Relaxed structures: P4/nmm BiOCl(001) on Fdd2 PtF4(010)

5 cells of BiOCl(001) on 3 of PtF4(010), with [110] along [001]; the film is strained by +0.7% and +0.5% in the plane and −0.5% along its normal. The learned potential PET-MAD placed the film on the substrate, for up to three pairs of terminations. DFT then relaxed up to 6 Å on each side of the interface, with the rest of the substrate held and the rest of the film rigid, and the same atoms of each slab alone.

The interface (30 Bi, 30 Cl, 96 F, 30 O and 24 Pt atoms), relaxed in r2SCAN+rVV10:
210
Lattice="-2.8441 4.7468 0 -10.4616 -9.4936 0 0 0 56" pbc="T T F"
F -8.916 -4.645 7.235
F -6.377 0.102 7.235
F -0.994 0.102 7.235
F -11.729 -4.642 7.926
F -6.346 -4.642 7.926
F -3.807 0.105 7.926
Pt -10.499 -9.12 8.823
Pt -7.96 -4.373 8.823
Pt -5.421 0.374 8.823
F -8.193 -6.143 9.368
F -5.654 -1.396 9.368
F -3.114 3.351 9.368
F -9.724 -3.901 9.71
F -4.341 -3.901 9.71
F -1.802 0.845 9.71
F -10.935 -6.331 10.358
F -8.396 -1.584 10.358
F -3.012 -1.585 10.358
F -12.355 -3.938 10.518
F -6.972 -3.938 10.518
F -4.433 0.809 10.518
Pt -10.639 -4.694 11.256
Pt -5.255 -4.694 11.256
Pt -2.716 0.053 11.256
F -9.008 -5.293 11.982
F -6.468 -0.546 11.982
F -1.085 -0.546 11.982
F -10.405 -2.874 12.117
F -5.021 -2.874 12.117
F -2.482 1.872 12.117
F -11.66 -5.269 12.837
F -6.277 -5.269 12.837
F -3.738 -0.523 12.837
F -10.291 -7.63 12.884
F -7.752 -2.883 12.884
F -5.212 1.864 12.884
Pt -9.36 -2.348 13.693
Pt -3.976 -2.348 13.693
Pt -1.437 2.399 13.693
F -8.251 -6.418 14.506
F -9.681 -4.027 14.496
F -5.712 -1.671 14.506
F -7.142 0.72 14.496
F -1.758 0.72 14.496
F -3.173 3.076 14.506
F -10.943 -6.418 15.279
F -12.373 -4.027 15.289
F -6.989 -4.027 15.289
F -8.403 -1.671 15.279
F -3.02 -1.671 15.279
F -4.45 0.72 15.289
Pt -9.207 -7.095 16.092
Pt -6.668 -2.348 16.092
Pt -4.129 2.399 16.092
F -8.986 -5.245 16.905
F -10.419 -2.857 16.894
F -5.036 -2.857 16.894
F -6.446 -0.499 16.905
F -1.063 -0.499 16.905
F -2.497 1.89 16.894
F -10.255 -7.619 17.678
F -11.689 -5.23 17.688
F -6.306 -5.23 17.688
F -7.716 -2.872 17.678
F -3.766 -0.483 17.688
F -5.177 1.875 17.678
Pt -7.937 -4.722 18.491
Pt -5.398 0.025 18.491
Pt -0.015 0.025 18.491
F -8.259 -6.401 19.293
F -9.673 -4.045 19.304
F -5.72 -1.654 19.293
F -7.134 0.702 19.304
F -1.751 0.702 19.304
F -3.18 3.093 19.293
F -10.95 -6.401 20.087
F -12.365 -4.045 20.076
F -6.981 -4.045 20.076
F -8.411 -1.654 20.087
F -3.028 -1.654 20.087
F -4.442 0.702 20.076
Pt -10.629 -4.722 20.889
Pt -5.246 -4.722 20.889
Pt -2.707 0.025 20.889
F -9.019 -5.251 21.691
F -10.358 -2.875 21.682
F -4.969 -2.888 21.695
F -6.473 -0.484 21.68
F -1.1 -0.508 21.688
F -2.459 1.866 21.718
F -11.631 -5.274 22.506
F -6.234 -5.288 22.516
F -3.68 -0.57 22.508
F -7.732 -3 22.702
F -10.344 -7.786 22.772
F -5.214 1.654 22.835
Pt -9.392 -2.35 23.328
Pt -4.031 -2.356 23.357
Pt -1.518 2.444 23.368
F -5.82 -1.591 23.76
F -8.377 -6.507 23.851
F -3.295 3.197 23.858
F -9.956 -4.066 24.072
F -4.674 -4.005 24.203
F -2.166 0.781 24.167
F -11.107 -6.436 25.027
F -8.513 -1.82 25.007
F -3.192 -1.777 25.031
Pt -9.273 -5.495 25.345
Pt -6.742 -0.775 25.344
Pt -1.462 -0.694 25.379
F -7.658 -4.595 25.64
F -5.184 0.208 25.659
F -10.399 -9.173 25.764
F -6.151 -2.238 26.343
F -3.764 2.602 26.426
F -8.784 -6.907 26.464
F -10.135 -4.519 26.691
F -2.516 0.156 26.676
F -7.635 -0.033 26.823
Cl -10.769 -6.366 28.992
Cl -6.012 -3.424 29.027
Cl -9.739 -2.446 28.965
Cl -5.005 0.359 28.963
Cl -1.135 -0.617 29.077
Bi -8.347 -4.854 30.292
Bi -12.153 -3.914 30.301
Bi -3.595 -2.008 30.31
Bi -7.397 -1.057 30.271
Bi -2.631 1.792 30.301
O -8.822 -6.759 31.541
O -6.457 -5.327 31.541
O -7.874 -2.953 31.541
O -5.498 -1.532 31.541
O -6.917 0.841 31.543
O -11.184 -8.193 31.564
O -12.613 -5.824 31.562
O -10.242 -4.387 31.55
O -3.117 -0.128 31.56
O -4.537 2.25 31.555
Bi -10.717 -6.285 32.791
Bi -5.973 -3.431 32.775
Bi -9.769 -2.483 32.778
Bi -1.215 -0.593 32.793
Bi -5.019 0.359 32.784
Cl -8.344 -4.864 34.119
Cl -12.143 -3.915 34.119
Cl -3.59 -2.016 34.119
Cl -7.389 -1.067 34.119
Cl -2.636 1.782 34.119
Cl -10.721 -6.288 36.283
Cl -5.967 -3.44 36.283
Cl -9.766 -2.49 36.283
Cl -1.214 -0.592 36.283
Cl -5.013 0.358 36.283
Bi -8.345 -4.864 37.607
Bi -12.144 -3.915 37.607
Bi -3.592 -2.016 37.607
Bi -7.391 -1.067 37.607
Bi -2.637 1.781 37.607
O -11.199 -8.189 38.858
O -8.822 -6.763 38.856
O -12.621 -5.814 38.856
O -6.445 -5.341 38.858
O -10.244 -4.391 38.858
O -7.867 -2.966 38.856
O -5.49 -1.543 38.858
O -3.114 -0.118 38.856
O -6.912 0.832 38.856
O -4.536 2.254 38.858
Bi -10.722 -6.29 40.106
Bi -5.968 -3.442 40.106
Bi -9.767 -2.493 40.106
Bi -1.215 -0.594 40.106
Bi -5.013 0.355 40.106
Cl -8.344 -4.864 41.432
Cl -12.143 -3.915 41.432
Cl -3.59 -2.016 41.432
Cl -7.389 -1.067 41.432
Cl -2.636 1.782 41.432
Cl -10.721 -6.288 43.596
Cl -5.967 -3.44 43.596
Cl -9.766 -2.49 43.596
Cl -1.214 -0.592 43.596
Cl -5.013 0.358 43.596
Bi -8.353 -4.858 44.924
Bi -12.151 -3.909 44.924
Bi -3.599 -2.01 44.924
Bi -7.398 -1.061 44.924
Bi -2.644 1.788 44.924
O -11.203 -8.181 46.164
O -8.827 -6.759 46.165
O -12.625 -5.81 46.165
O -6.45 -5.333 46.164
O -10.249 -4.384 46.164
O -7.872 -2.962 46.165
O -5.495 -1.536 46.164
O -3.119 -0.113 46.165
O -6.917 0.836 46.165
O -4.541 2.262 46.164
Bi -10.732 -6.288 47.407
Bi -5.978 -3.44 47.407
Bi -9.777 -2.491 47.407
Bi -1.225 -0.592 47.407
Bi -5.023 0.357 47.407
Cl -8.347 -4.851 48.775
Cl -12.145 -3.902 48.775
Cl -3.593 -2.003 48.775
Cl -7.392 -1.053 48.775
Cl -2.639 1.795 48.775

The strained slab of P4/nmm BiOCl(001) alone (30 Bi, 30 Cl and 30 O atoms), relaxed in r2SCAN+rVV10:
90
Lattice="-2.8441 4.7468 0 -10.4616 -9.4936 0 0 0 33.6" pbc="T T F"
Cl -10.746 -6.282 6.882
Cl -5.992 -3.434 6.882
Cl -9.791 -2.484 6.882
Cl -1.239 -0.586 6.882
Cl -5.038 0.364 6.882
Bi -8.378 -4.867 8.248
Bi -12.177 -3.918 8.248
Bi -3.624 -2.019 8.248
Bi -7.423 -1.069 8.248
Bi -2.67 1.779 8.248
O -11.227 -8.186 9.493
O -8.85 -6.761 9.492
O -12.648 -5.811 9.492
O -6.473 -5.338 9.493
O -10.272 -4.389 9.493
O -7.895 -2.963 9.492
O -5.519 -1.541 9.493
O -3.141 -0.115 9.492
O -6.94 0.834 9.492
O -4.564 2.257 9.493
Bi -10.752 -6.285 10.733
Bi -5.999 -3.437 10.733
Bi -9.797 -2.488 10.733
Bi -1.245 -0.589 10.733
Bi -5.044 0.36 10.733
Cl -8.369 -4.866 12.062
Cl -12.168 -3.917 12.062
Cl -3.616 -2.018 12.062
Cl -7.415 -1.069 12.062
Cl -2.661 1.779 12.062
Cl -10.746 -6.29 14.226
Cl -5.993 -3.442 14.226
Cl -9.792 -2.493 14.226
Cl -1.239 -0.594 14.226
Cl -5.038 0.355 14.226
Bi -8.371 -4.867 15.551
Bi -12.17 -3.917 15.551
Bi -3.618 -2.019 15.551
Bi -7.417 -1.069 15.551
Bi -2.663 1.779 15.551
O -11.224 -8.191 16.801
O -8.848 -6.766 16.799
O -12.646 -5.816 16.799
O -6.471 -5.343 16.801
O -10.27 -4.394 16.801
O -7.893 -2.968 16.799
O -5.516 -1.546 16.801
O -3.139 -0.12 16.799
O -6.938 0.829 16.799
O -4.561 2.252 16.801
Bi -10.747 -6.293 18.05
Bi -5.994 -3.445 18.05
Bi -9.793 -2.495 18.05
Bi -1.24 -0.596 18.05
Bi -5.039 0.353 18.05
Cl -8.369 -4.866 19.375
Cl -12.168 -3.917 19.375
Cl -3.616 -2.018 19.375
Cl -7.415 -1.069 19.375
Cl -2.661 1.779 19.375
Cl -10.746 -6.29 21.539
Cl -5.993 -3.442 21.539
Cl -9.792 -2.493 21.539
Cl -1.239 -0.594 21.539
Cl -5.038 0.355 21.539
Bi -8.378 -4.86 22.867
Bi -12.177 -3.911 22.867
Bi -3.625 -2.012 22.867
Bi -7.424 -1.063 22.867
Bi -2.67 1.785 22.867
O -11.229 -8.184 24.108
O -8.852 -6.761 24.108
O -12.651 -5.812 24.108
O -6.476 -5.336 24.108
O -10.274 -4.386 24.108
O -7.898 -2.964 24.108
O -5.521 -1.538 24.108
O -3.144 -0.116 24.108
O -6.943 0.833 24.108
O -4.566 2.259 24.108
Bi -10.757 -6.291 25.351
Bi -6.004 -3.443 25.351
Bi -9.803 -2.493 25.351
Bi -1.25 -0.595 25.351
Bi -5.049 0.355 25.351
Cl -8.372 -4.853 26.718
Cl -12.171 -3.904 26.718
Cl -3.619 -2.005 26.718
Cl -7.418 -1.056 26.718
Cl -2.664 1.792 26.718
